Relaxed structures from a DFT study of these cases:
- an O vacancy with added 2 H near the interface of amorphous Al2O3 on bixbyite In2O3(001)
- an O vacancy near the interface of amorphous Al2O3 on bixbyite In2O3(001)

They can include metastable forms and reference structures, such as a clean host or a free molecule. Learned potentials proposed many of the starting structures, and made any amorphous part.

A periodic cell (Al44H2In48O137, charge +3, net moment 1 μB), relaxed in HSE06:
231
Lattice="10.1571 0 0 0 10.1571 0 0 0 26.5713" pbc="T T T"
O 6.515 3.956 0.191
O 1.969 4.59 0.307
O 3.89 9.477 0.304
In 2.702 7.817 0.793
In 0.007 4.979 0.915
In 0.176 9.808 1.016
In 7.879 2.649 1.122
In 5.285 5.366 1.141
In 7.522 7.737 1.073
In 5.278 0.567 1.228
In 2.698 2.747 1.175
O 9.292 1.196 2.09
O 6.256 9.068 2.12
O 0.981 6.371 2.219
O 3.928 6.772 2.182
O 4.192 4.02 2.308
O 8.976 8.653 2.431
O 1.678 9.106 2.363
O 3.669 1.298 2.545
O 8.791 4.099 2.461
O 6.735 6.295 2.479
O 6.486 1.707 2.642
O 1.455 3.482 2.72
In 2.562 5.241 2.955
In 7.773 0.098 3.295
In 9.976 2.611 3.619
In 5.506 7.712 3.596
In 0.347 7.806 3.553
In 4.906 2.63 3.771
In 2.672 0.043 3.906
In 7.822 5.19 3.972
O 3.996 8.621 4.735
O 1.302 1.527 4.779
O 6.467 3.66 4.797
O 9.191 6.728 4.823
O 6.782 9.14 4.844
O 8.733 1.208 4.85
O 2.014 5.954 4.989
O 3.697 4.026 5.175
O 6.368 6.428 5.184
O 1.237 8.93 5.161
O 4.077 1.238 5.269
O 9.223 3.958 5.259
H 2.635 5.233 5.305
In 2.57 2.531 6.117
In 0.101 0.389 6.176
In 7.779 2.627 6.173
In 5.322 4.935 6.174
In 2.691 7.726 6.203
In 7.767 7.742 6.183
In 5.24 9.902 6.185
In 0.102 5.482 6.266
O 6.348 1.322 7.175
O 9.164 9.063 7.176
O 1.389 3.992 7.252
O 4.075 6.274 7.261
O 1.662 1.203 7.547
O 3.642 9.105 7.537
O 9.087 1.683 7.643
O 6.713 4.102 7.558
O 8.7 6.302 7.561
O 1.278 6.806 7.587
O 6.404 8.706 7.612
In 7.739 0.108 8.421
In 2.555 5.383 8.538
In 0.459 2.656 8.777
In 5.779 2.659 8.794
In 4.887 7.785 8.785
In 9.91 7.764 8.78
In 2.594 0.058 9.048
H 3.249 2.679 9.004
In 7.762 5.244 9.136
O 3.841 2.055 9.448
O 9.112 3.64 9.885
O 6.41 6.812 9.876
O 1.318 8.707 9.889
O 8.722 9.197 9.945
O 6.704 1.209 9.99
O 1.716 4.105 9.996
O 3.621 6.481 9.993
O 1.318 1.341 10.342
O 6.399 4.044 10.328
O 9.198 6.412 10.333
O 4.077 9.317 10.304
In 5.261 5.607 11.332
In 7.754 7.759 11.34
In 0.131 9.99 11.331
In 7.813 2.709 11.351
In 0.132 4.889 11.361
In 2.698 7.871 11.371
In 5.245 0.458 11.477
In 2.618 2.685 11.456
O 4.121 4.034 12.154
O 6.332 9.084 12.283
O 9.202 1.369 12.376
O 1.247 6.45 12.367
O 6.819 6.333 12.63
O 9.129 8.757 12.648
O 6.442 1.801 12.655
O 8.764 4.121 12.678
O 4.053 6.888 12.698
O 1.704 9.236 12.659
O 3.661 1.315 12.763
O 1.34 3.681 12.79
In 2.737 5.307 13.429
In 7.732 0.113 13.479
In 4.952 2.771 13.879
In 0.418 7.746 13.855
In 9.986 2.75 13.989
In 5.527 7.734 13.999
In 7.891 5.317 14.214
In 2.542 0.088 14.329
O 3.837 4.265 14.815
O 8.932 6.994 14.896
O 6.999 8.961 14.9
O 4.182 9.104 14.964
O 1.073 1.462 15.103
O 6.732 3.59 15.09
O 8.688 1.15 15.2
O 5.811 1.281 15.182
O 6.11 6.138 15.283
O 2.16 6.323 15.267
O 9.364 4.185 15.389
O 1.094 8.978 15.408
Al 7.262 2.021 15.806
Al 8.024 8.088 15.971
Al 0 0.198 16.124
Al 4.783 0.193 16.074
O 3.337 1.196 16.255
Al 6.048 4.732 16.297
Al 3.111 4.943 16.317
O 1.64 3.912 16.456
Al 1.744 7.27 16.744
Al 1.925 2.131 16.783
Al 0.078 4.775 16.796
O 9.149 9.078 16.93
O 4.644 4.085 17.152
O 0.179 6.506 17.256
O 7.495 4.877 17.403
O 7.064 7.62 17.358
O 5.642 9.976 17.528
O 0.635 1.109 17.558
O 7.33 2.1 17.558
O 3.032 6.201 17.627
O 1.46 8.55 17.986
O 9.803 3.961 18.402
Al 7.496 6.313 18.414
Al 9.858 8.14 18.356
O 2.438 2.819 18.53
Al 8.033 3.482 18.46
Al 5.887 8.417 18.492
Al 4.162 3.235 18.62
Al 6.525 0.87 18.717
O 4.196 8.196 18.938
Al 0.744 0.722 19.302
Al 3.787 6.408 19.329
O 5.984 6.514 19.259
Al 2.598 8.762 19.3
O 5.002 1.826 19.383
O 8.804 6.973 19.439
Al 1.115 3.587 19.498
O 6.842 9.435 19.567
O 9.751 9.526 19.627
O 6.914 3.933 19.721
O 4.221 4.59 19.724
O 2.439 0.282 19.782
O 7.71 1.472 20.021
O 2.203 7.262 20.121
O 0.29 2.183 20.232
Al 5.913 5.293 20.615
O 1.836 4.724 20.65
Al 8.233 9.879 20.652
Al 3.939 1.028 20.779
Al 6.513 2.578 20.924
O 4.378 6.348 21.206
Al 8.512 6.835 21.245
Al 1.561 6.317 21.445
Al 3.638 4.233 21.519
O 3.099 2.44 21.558
O 5.557 1.225 21.731
Al 9.337 2.297 21.666
O 7.266 5.729 21.708
O 5.456 3.939 21.797
O 7.862 8.419 21.788
O 3.736 9.495 21.778
O 9.164 0.555 22.038
O 10.013 6.18 21.961
O 7.803 2.991 22.096
Al 3.999 7.734 22.209
O 0.235 3.403 22.62
O 2.361 7.304 22.746
O 1.476 0.968 23.003
Al 1.923 2.833 22.964
Al 6.92 4.241 23.069
O 2.83 4.476 23.114
Al 2.926 0.002 23.186
Al 6.918 8.33 23.325
Al 10.152 0.06 23.405
Al 9.96 4.997 23.37
Al 5.708 1.201 23.472
O 5.21 7.752 23.518
O 0.123 8.55 23.937
O 6.868 10.035 23.986
O 4.083 0.936 24.118
O 8.424 4.722 24.123
O 6.164 2.73 24.175
O 6.092 5.372 24.172
O 7.942 7.414 24.403
Al 1.746 7.647 24.444
O 0.874 5.857 24.534
O 2.518 9.294 24.618
O 9.474 1.011 24.8
O 1.709 3.054 24.756
Al 4.853 6.394 24.884
Al 2.417 4.812 25.08
Al 7.491 5.841 25.189
Al 7.897 0.335 25.369
O 3.141 6.796 25.351
Al 9.448 7.779 25.367
Al 0.45 2.183 25.591
Al 5.32 3.248 25.617
O 4.209 4.636 25.628
Al 3.22 0.458 25.709
O 6.055 6.751 26.271
O 0.868 8.05 26.328
O 8.598 9.13 26.301
O 4.219 1.987 26.437
O 6.937 1.141 26.539
O 8.778 6.345 26.493
O 1.575 1.099 26.557
O 9.583 3.178 26.559

A periodic cell (Al44H2In48O137, charge +3, net moment 1 μB), relaxed in HSE06:
231
Lattice="10.1571 0 0 0 10.1571 0 0 0 26.5713" pbc="T T T"
O 1.571 1.098 -0.002
O 6.48 3.934 0.231
O 1.966 4.559 0.283
O 3.881 9.469 0.3
In 2.682 7.805 0.795
In 0.009 4.982 0.882
In 0.178 9.793 1.031
In 7.885 2.646 1.113
In 7.545 7.724 1.085
In 5.288 0.545 1.201
In 2.697 2.762 1.193
In 5.266 5.369 1.155
O 9.302 1.198 2.091
O 0.998 6.409 2.112
O 6.276 9.068 2.11
O 3.93 6.783 2.189
O 4.172 4.044 2.38
O 9.011 8.632 2.445
O 1.689 9.102 2.367
O 3.681 1.293 2.54
O 8.782 4.111 2.451
O 6.723 6.3 2.481
O 6.512 1.687 2.623
O 1.45 3.512 2.731
In 2.522 5.295 2.993
In 7.803 0.078 3.291
In 9.965 2.634 3.614
In 5.494 7.737 3.586
In 0.407 7.752 3.584
In 4.957 2.595 3.714
In 2.646 0.069 3.898
In 7.809 5.207 3.965
O 3.998 8.688 4.724
O 8.723 1.23 4.845
O 1.297 1.562 4.78
O 6.398 3.681 4.817
O 9.145 6.75 4.801
O 6.772 9.166 4.841
O 1.892 6.115 4.89
O 9.195 3.982 5.247
O 6.354 6.458 5.178
O 1.229 8.994 5.162
O 4.09 1.349 5.277
O 3.602 4.17 5.307
H 2.941 4.918 5.34
In 0.083 0.399 6.168
In 2.538 2.513 6.159
In 7.773 2.641 6.173
In 5.372 4.991 6.23
In 0.146 5.518 6.199
In 2.675 7.713 6.153
In 7.764 7.762 6.176
In 5.224 9.93 6.179
O 6.338 1.338 7.173
O 1.381 3.995 7.245
O 9.152 9.077 7.176
O 4.079 6.292 7.268
O 8.71 6.31 7.543
O 3.625 9.114 7.511
O 1.633 1.194 7.558
O 9.075 1.696 7.642
O 6.74 4.105 7.566
O 1.282 6.818 7.587
O 6.391 8.723 7.604
In 7.729 0.116 8.419
In 2.544 5.398 8.534
In 0.446 2.665 8.782
In 5.771 2.67 8.797
In 4.875 7.803 8.776
In 9.906 7.768 8.767
In 2.583 0.052 9.043
H 3.243 2.695 9.022
In 7.776 5.26 9.131
O 3.833 2.055 9.447
O 9.109 3.649 9.892
O 6.405 6.822 9.864
O 1.309 8.71 9.889
O 8.716 9.204 9.94
O 6.697 1.218 9.988
O 1.712 4.111 9.99
O 3.615 6.489 9.99
O 1.311 1.346 10.342
O 6.399 4.057 10.321
O 9.198 6.422 10.332
O 4.072 9.323 10.296
In 5.255 5.616 11.323
In 7.746 7.769 11.332
In 0.123 9.995 11.326
In 7.806 2.719 11.351
In 0.128 4.897 11.362
In 2.691 7.876 11.369
In 5.237 0.465 11.473
In 2.61 2.689 11.456
O 4.116 4.04 12.148
O 6.324 9.092 12.278
O 9.194 1.376 12.374
O 1.242 6.457 12.368
O 6.813 6.341 12.624
O 9.121 8.764 12.644
O 6.435 1.809 12.651
O 8.759 4.129 12.677
O 4.048 6.895 12.694
O 1.698 9.242 12.656
O 3.655 1.321 12.76
O 1.334 3.688 12.789
In 2.735 5.314 13.427
In 7.725 0.12 13.476
In 4.947 2.778 13.876
In 0.41 7.754 13.851
In 9.98 2.756 13.987
In 5.521 7.741 13.994
In 7.884 5.325 14.211
In 2.536 0.094 14.326
O 3.832 4.269 14.812
O 8.926 7 14.893
O 6.993 8.967 14.896
O 4.177 9.111 14.96
O 1.067 1.468 15.1
O 6.726 3.596 15.087
O 8.682 1.156 15.197
O 5.806 1.287 15.178
O 6.104 6.144 15.279
O 2.159 6.328 15.266
O 9.358 4.191 15.388
O 1.087 8.986 15.404
Al 7.256 2.028 15.803
Al 8.018 8.095 15.968
Al 4.778 0.199 16.07
Al 10.151 0.204 16.12
O 3.332 1.202 16.251
Al 6.042 4.738 16.294
Al 3.106 4.947 16.315
O 1.634 3.917 16.453
Al 1.741 7.273 16.743
Al 1.92 2.137 16.779
Al 0.072 4.78 16.794
O 9.143 9.083 16.927
O 4.639 4.09 17.15
O 0.174 6.511 17.253
O 7.489 4.883 17.401
O 7.057 7.626 17.355
O 5.636 9.983 17.524
O 0.63 1.114 17.555
O 7.325 2.106 17.556
O 3.027 6.205 17.627
O 1.456 8.554 17.982
O 9.797 3.968 18.401
Al 7.489 6.32 18.411
Al 9.853 8.146 18.352
O 2.432 2.825 18.527
Al 8.027 3.488 18.458
Al 5.881 8.424 18.487
Al 4.156 3.241 18.618
Al 6.519 0.876 18.713
O 4.19 8.202 18.934
Al 0.739 0.727 19.299
Al 3.785 6.414 19.328
O 5.976 6.519 19.256
Al 2.592 8.767 19.297
O 4.998 1.831 19.38
O 8.798 6.979 19.435
Al 1.11 3.593 19.497
O 6.837 9.442 19.561
O 9.746 9.531 19.622
O 6.909 3.939 19.72
O 4.216 4.594 19.723
O 2.435 0.287 19.779
O 7.704 1.479 20.02
O 2.198 7.268 20.119
O 0.284 2.189 20.228
Al 5.908 5.298 20.613
Al 8.227 9.884 20.647
O 1.832 4.729 20.652
Al 3.935 1.031 20.776
Al 6.506 2.583 20.923
O 4.373 6.353 21.205
Al 8.506 6.84 21.242
Al 1.555 6.324 21.443
O 3.095 2.445 21.549
Al 3.633 4.237 21.517
O 5.55 1.232 21.731
Al 9.328 2.301 21.662
O 7.261 5.734 21.705
O 5.45 3.945 21.796
O 7.854 8.425 21.78
O 3.734 9.498 21.776
O 9.158 0.559 22.032
O 10.007 6.184 21.958
O 7.794 2.994 22.098
Al 3.994 7.738 22.209
O 0.229 3.405 22.614
O 2.357 7.304 22.747
O 1.474 0.965 22.983
Al 1.916 2.828 22.952
Al 6.911 4.247 23.07
O 2.829 4.47 23.115
Al 2.926 0.006 23.185
Al 6.907 8.343 23.316
Al 10.152 0.06 23.393
Al 9.955 4.998 23.366
Al 5.703 1.211 23.473
O 5.203 7.761 23.519
O 0.117 8.548 23.92
O 6.865 10.045 23.98
O 4.08 0.94 24.123
O 8.416 4.734 24.118
O 6.155 2.74 24.18
O 6.085 5.384 24.168
O 7.934 7.434 24.395
Al 1.742 7.649 24.446
O 0.876 5.846 24.529
O 2.509 9.301 24.614
O 1.71 3.034 24.742
O 9.477 1.007 24.793
Al 4.848 6.4 24.892
Al 2.417 4.795 25.063
Al 7.485 5.865 25.174
Al 7.9 0.334 25.361
O 3.138 6.801 25.355
Al 9.442 7.796 25.357
Al 0.454 2.174 25.592
Al 5.311 3.244 25.628
O 4.207 4.638 25.63
Al 3.206 0.458 25.714
O 6.057 6.745 26.276
O 0.864 8.06 26.302
O 8.596 9.135 26.305
O 4.211 1.986 26.449
O 6.936 1.145 26.524
O 9.577 3.177 26.545
O 8.776 6.35 26.476

A periodic cell (Al44H2In48O137, charge +2), relaxed in HSE06:
231
Lattice="10.1571 0 0 0 10.1571 0 0 0 26.5713" pbc="T T T"
O 6.438 3.98 0.186
O 1.959 4.514 0.275
O 3.865 9.5 0.363
In 2.688 7.785 0.906
In 0.072 4.982 1.017
In 0.21 9.833 1.037
In 7.876 2.692 1.09
In 7.586 7.762 1.103
In 5.293 0.589 1.222
In 2.706 2.788 1.229
In 5.334 5.427 1.236
O 9.314 1.236 2.091
O 1.174 6.415 2.145
O 6.302 9.101 2.114
O 4.192 4.055 2.282
O 3.992 6.796 2.311
O 1.703 9.161 2.407
O 8.766 4.127 2.471
O 6.778 6.348 2.515
O 9.053 8.66 2.464
O 3.67 1.341 2.562
O 6.502 1.738 2.628
O 1.409 3.6 2.724
In 7.819 0.127 3.277
In 2.648 5.244 3.268
In 9.973 2.649 3.639
In 0.47 7.766 3.602
In 5.497 7.779 3.609
In 4.923 2.663 3.752
In 2.656 0.132 3.955
In 7.806 5.226 3.997
O 1.322 1.658 4.82
O 6.454 3.695 4.814
O 9.126 6.795 4.804
O 3.998 8.709 4.761
O 6.762 9.222 4.825
O 8.737 1.244 4.864
O 1.772 6.346 4.864
O 3.672 4.108 4.996
O 6.33 6.469 5.218
O 1.235 9.087 5.207
O 4.088 1.323 5.289
O 9.199 4.011 5.267
In 0.236 5.532 6.111
In 7.75 7.854 6.112
In 0.135 0.463 6.209
In 2.637 2.647 6.161
In 7.755 2.648 6.193
In 5.235 4.95 6.159
In 2.655 7.774 6.194
In 5.207 9.949 6.2
H 7.935 5.42 6.955
O 6.324 1.357 7.183
O 1.373 4.052 7.207
O 4.018 6.313 7.238
O 9.17 9.039 7.199
O 8.528 6.077 7.364
O 6.718 4.159 7.538
O 3.624 9.145 7.546
O 1.716 1.279 7.576
O 9.111 1.695 7.625
O 1.189 6.819 7.617
O 6.401 8.732 7.6
H 4.084 3.461 7.723
In 7.727 0.158 8.419
In 2.537 5.367 8.505
In 0.486 2.686 8.77
In 5.564 2.677 8.788
In 4.856 7.79 8.769
In 9.989 7.886 8.838
In 2.689 0.177 9.113
In 7.71 5.213 9.231
O 6.398 6.822 9.849
O 6.777 1.293 9.935
O 3.997 1.756 9.909
O 9.092 3.658 9.864
O 1.36 8.794 9.911
O 8.724 9.243 9.945
O 1.681 4.135 9.963
O 3.604 6.427 9.97
O 9.192 6.45 10.219
O 1.247 1.378 10.348
O 6.315 4.041 10.314
O 4.097 9.175 10.309
In 7.775 2.699 11.315
In 0.125 4.891 11.321
In 5.22 5.616 11.325
In 7.707 7.825 11.305
In 5.176 0.549 11.359
In 2.668 2.687 11.373
In 2.699 7.866 11.356
In 0.128 10.036 11.358
O 4.101 4.055 12.162
O 6.284 9.155 12.231
O 1.217 6.449 12.33
O 9.16 1.386 12.392
O 6.398 1.823 12.636
O 8.731 4.147 12.612
O 6.802 6.37 12.582
O 9.096 8.777 12.626
O 1.325 3.662 12.73
O 4.024 6.881 12.696
O 1.679 9.216 12.67
O 3.613 1.313 12.831
In 2.705 5.279 13.401
In 7.655 0.138 13.465
In 0.386 7.75 13.819
In 4.906 2.729 13.895
In 9.986 2.736 13.943
In 5.508 7.743 13.967
In 7.859 5.312 14.161
In 2.556 0.07 14.317
O 3.782 4.228 14.801
O 8.902 6.989 14.849
O 6.985 8.942 14.882
O 4.166 9.053 14.984
O 1.049 1.417 15.075
O 6.705 3.567 15.09
O 8.669 1.131 15.199
O 5.808 1.229 15.197
O 6.098 6.121 15.232
O 2.135 6.29 15.243
O 9.333 4.176 15.316
O 1.094 8.918 15.428
Al 7.245 2.002 15.803
Al 8.007 8.068 15.962
Al 4.78 0.133 16.096
Al 10.138 0.174 16.102
O 3.338 1.164 16.224
Al 6.037 4.738 16.276
Al 3.048 4.911 16.291
O 1.584 3.863 16.405
Al 1.917 2.091 16.733
Al 0.038 4.762 16.726
Al 1.669 7.269 16.693
O 9.138 9.061 16.924
O 4.625 4.091 17.11
O 0.097 6.495 17.183
O 7.47 4.87 17.398
O 7.06 7.588 17.356
O 0.644 1.07 17.531
O 7.296 2.061 17.562
O 2.845 6.105 17.64
O 5.574 9.894 17.587
O 1.462 8.486 18.022
O 9.765 3.927 18.318
Al 8.001 3.462 18.43
Al 7.597 6.316 18.412
Al 9.863 8.143 18.37
O 2.457 2.78 18.456
Al 4.176 3.206 18.566
Al 5.859 8.292 18.584
Al 6.507 0.813 18.725
O 4.144 7.986 18.969
Al 0.765 0.705 19.276
O 5.009 1.815 19.378
Al 1.102 3.585 19.358
Al 3.377 6.224 19.397
O 6.216 6.595 19.407
Al 2.602 8.709 19.35
O 8.908 6.953 19.451
O 6.825 9.408 19.596
O 9.746 9.539 19.607
O 6.936 3.913 19.729
O 4.296 4.571 19.655
O 2.463 0.26 19.762
O 7.719 1.45 20.04
O 0.307 2.192 20.169
O 1.895 4.862 20.273
O 2.12 7.317 20.3
Al 5.947 5.316 20.602
Al 8.242 9.837 20.655
Al 3.934 1.02 20.774
Al 6.492 2.571 20.92
O 4.292 6.263 21.216
Al 8.572 6.785 21.255
Al 3.688 4.249 21.418
O 3.102 2.482 21.513
Al 9.268 2.268 21.562
Al 1.672 6.164 21.635
O 5.535 1.232 21.734
O 7.312 5.683 21.745
O 5.451 3.951 21.793
O 7.904 8.375 21.795
O 3.745 9.501 21.782
O 9.182 0.538 22.015
O 10.063 6.121 22.001
O 7.763 2.948 22.111
Al 3.993 7.722 22.189
O 0.155 3.388 22.51
O 2.506 4.675 22.715
Al 1.835 2.862 22.815
O 2.41 7.348 22.863
O 1.503 0.981 22.96
Al 6.947 4.245 23.076
Al 2.947 0.005 23.206
Al 6.944 8.309 23.327
Al 0.016 0.085 23.395
Al 9.974 4.959 23.393
Al 5.733 1.2 23.474
O 5.228 7.732 23.488
O 0.13 8.582 23.96
O 6.899 10.03 23.978
O 4.117 0.93 24.136
O 6.171 2.734 24.178
O 8.446 4.694 24.163
O 6.131 5.383 24.189
O 7.955 7.411 24.436
Al 1.77 7.71 24.525
O 1.665 3.154 24.607
O 0.864 5.881 24.574
O 2.506 9.358 24.663
O 9.499 1.053 24.787
Al 4.841 6.374 24.884
Al 2.33 4.862 25.143
Al 7.512 5.835 25.221
O 4.114 4.61 25.336
Al 7.929 0.353 25.362
Al 9.465 7.792 25.384
O 3.148 6.835 25.463
Al 0.473 2.254 25.565
Al 5.267 3.284 25.571
Al 3.23 0.484 25.744
O 6.037 6.735 26.296
O 0.88 8.089 26.344
O 8.621 9.155 26.312
O 4.217 2.021 26.445
O 1.591 1.181 26.543
O 6.964 1.154 26.534
O 8.796 6.353 26.533
O 9.596 3.224 26.562

A periodic cell (Al44H2In48O137, charge +2), relaxed in HSE06:
231
Lattice="10.1571 0 0 0 10.1571 0 0 0 26.5713" pbc="T T T"
O 1.563 1.093 0.003
O 9.572 3.175 0.003
O 6.483 3.948 0.209
O 1.946 4.514 0.21
O 3.849 9.437 0.349
In 2.653 7.728 0.885
In 0.07 4.956 0.968
In 7.867 2.652 1.124
In 7.57 7.713 1.11
In 0.194 9.786 1.053
In 5.263 0.539 1.233
In 2.7 2.794 1.186
In 5.278 5.381 1.179
O 9.293 1.196 2.096
O 1.143 6.385 2.132
O 6.291 9.066 2.121
O 4.17 4.024 2.285
O 3.964 6.762 2.291
O 1.689 9.108 2.406
O 8.764 4.11 2.476
O 6.739 6.302 2.498
O 9.038 8.616 2.466
O 3.65 1.311 2.552
O 6.485 1.692 2.643
O 1.402 3.575 2.686
In 7.805 0.08 3.288
In 2.61 5.226 3.259
In 9.966 2.642 3.612
In 0.454 7.726 3.614
In 5.484 7.747 3.603
In 4.904 2.633 3.737
In 2.643 0.096 3.935
In 7.796 5.218 3.988
O 8.739 1.228 4.841
O 1.3 1.634 4.786
O 6.42 3.68 4.812
O 9.092 6.784 4.812
O 3.994 8.696 4.753
O 1.734 6.322 4.872
O 6.761 9.199 4.854
O 3.626 4.087 4.982
O 6.31 6.463 5.204
O 1.23 9.075 5.2
O 4.07 1.32 5.297
O 9.199 4.01 5.272
In 2.576 2.638 6.109
In 7.774 2.616 6.13
In 5.176 4.965 6.095
In 0.131 0.457 6.199
In 0.162 5.569 6.188
In 2.651 7.765 6.185
In 7.744 7.809 6.178
In 5.207 9.957 6.196
H 7.569 5.047 7.011
O 6.32 1.439 7.197
O 1.399 4.061 7.219
O 4.038 6.315 7.24
O 9.149 9.116 7.183
O 6.931 4.389 7.366
O 8.676 6.314 7.546
O 3.62 9.153 7.54
O 1.715 1.294 7.562
O 9.109 1.738 7.616
O 1.259 6.849 7.622
O 6.385 8.78 7.617
H 4.328 3.579 7.735
In 7.74 0.184 8.414
In 2.54 5.397 8.515
In 5.517 2.631 8.843
In 0.489 2.707 8.766
In 4.856 7.814 8.773
In 9.91 7.824 8.778
In 2.643 0.151 9.103
In 7.794 5.317 9.251
O 6.764 1.29 9.944
O 3.957 1.74 9.927
O 9.109 3.693 9.875
O 6.4 6.857 9.869
O 1.31 8.77 9.886
O 8.701 9.235 9.937
O 1.692 4.152 9.976
O 3.615 6.44 9.976
O 6.338 4.073 10.202
O 1.228 1.384 10.336
O 4.069 9.184 10.313
O 9.211 6.481 10.36
In 7.783 2.722 11.294
In 5.229 5.633 11.309
In 7.704 7.845 11.334
In 2.671 7.872 11.346
In 0.104 10.027 11.325
In 5.148 0.544 11.376
In 2.648 2.696 11.378
In 0.138 4.905 11.357
O 4.116 4.067 12.153
O 6.268 9.172 12.246
O 9.157 1.403 12.375
O 1.232 6.464 12.367
O 6.389 1.856 12.606
O 8.731 4.148 12.638
O 6.795 6.371 12.597
O 9.085 8.808 12.648
O 4.024 6.902 12.691
O 1.67 9.243 12.653
O 3.604 1.343 12.842
O 1.339 3.681 12.755
In 2.724 5.308 13.419
In 7.65 0.173 13.456
In 0.384 7.783 13.824
In 4.916 2.774 13.867
In 9.975 2.758 13.952
In 5.491 7.765 13.972
In 7.867 5.333 14.181
In 2.529 0.109 14.309
O 3.837 4.29 14.818
O 8.913 7.006 14.873
O 6.975 8.969 14.868
O 4.152 9.107 14.981
O 1.048 1.468 15.099
O 6.715 3.6 15.081
O 8.666 1.16 15.191
O 5.808 1.28 15.165
O 6.101 6.157 15.256
O 2.147 6.32 15.263
O 9.354 4.199 15.356
O 1.084 8.974 15.409
Al 7.247 2.036 15.799
Al 7.995 8.099 15.944
Al 4.766 0.208 16.067
Al 10.135 0.208 16.107
O 3.33 1.22 16.261
Al 6.018 4.748 16.269
Al 3.088 4.961 16.311
O 1.622 3.92 16.447
Al 1.719 7.297 16.715
Al 1.905 2.138 16.771
Al 0.061 4.788 16.769
O 9.124 9.084 16.911
O 4.629 4.101 17.151
O 0.156 6.518 17.235
O 7.039 7.634 17.342
O 7.468 4.891 17.386
O 0.617 1.111 17.548
O 5.626 9.99 17.522
O 7.314 2.108 17.555
O 3.008 6.217 17.622
O 1.435 8.555 17.985
Al 9.833 8.146 18.339
Al 8.009 3.503 18.442
O 9.78 3.974 18.381
Al 7.471 6.326 18.397
O 2.417 2.826 18.521
Al 5.864 8.427 18.481
Al 4.142 3.239 18.611
Al 6.51 0.877 18.715
O 4.174 8.205 18.93
O 5.962 6.519 19.247
Al 0.724 0.722 19.291
Al 3.767 6.415 19.324
Al 2.574 8.761 19.298
O 4.987 1.831 19.383
O 8.78 6.979 19.425
Al 1.09 3.594 19.483
O 6.822 9.437 19.561
O 9.725 9.53 19.614
O 6.895 3.934 19.714
O 4.202 4.593 19.718
O 2.419 0.282 19.778
O 7.688 1.47 20.029
O 2.186 7.265 20.125
O 0.262 2.186 20.211
O 1.816 4.729 20.632
Al 5.895 5.299 20.61
Al 8.212 9.876 20.652
Al 3.923 1.019 20.781
Al 6.487 2.581 20.924
O 4.367 6.358 21.198
Al 8.498 6.834 21.236
O 3.08 2.437 21.536
Al 3.617 4.224 21.504
Al 1.555 6.316 21.456
Al 9.304 2.292 21.647
O 5.537 1.228 21.738
O 7.254 5.728 21.695
O 5.434 3.944 21.792
O 7.845 8.415 21.787
O 3.725 9.495 21.78
O 9.146 0.551 22.034
O 9.999 6.18 21.95
O 7.776 2.99 22.094
Al 3.993 7.734 22.219
O 0.208 3.401 22.584
O 2.357 7.303 22.758
Al 1.887 2.811 22.927
O 1.465 0.944 22.962
Al 6.904 4.239 23.079
O 2.793 4.468 23.084
Al 2.919 10.153 23.197
Al 6.91 8.325 23.337
Al 10.141 0.055 23.403
Al 9.947 4.991 23.361
Al 5.699 1.195 23.483
O 5.202 7.753 23.524
O 0.111 8.546 23.939
O 6.868 10.033 23.992
O 4.08 0.917 24.136
O 8.415 4.718 24.12
O 6.149 2.731 24.179
O 6.097 5.389 24.168
O 7.936 7.416 24.418
O 0.876 5.844 24.507
Al 1.745 7.641 24.474
O 2.502 9.294 24.625
O 1.683 3.009 24.704
O 9.468 1.009 24.799
Al 4.84 6.374 24.907
Al 2.403 4.771 25.03
Al 7.491 5.84 25.203
Al 7.898 0.327 25.383
O 3.139 6.793 25.377
Al 9.445 7.781 25.38
Al 0.445 2.178 25.61
Al 5.302 3.228 25.632
O 4.196 4.613 25.573
Al 3.199 0.425 25.744
O 6.052 6.731 26.291
O 0.867 8.046 26.319
O 8.599 9.129 26.322
O 6.923 1.138 26.538
O 4.209 1.964 26.452
O 8.79 6.331 26.503
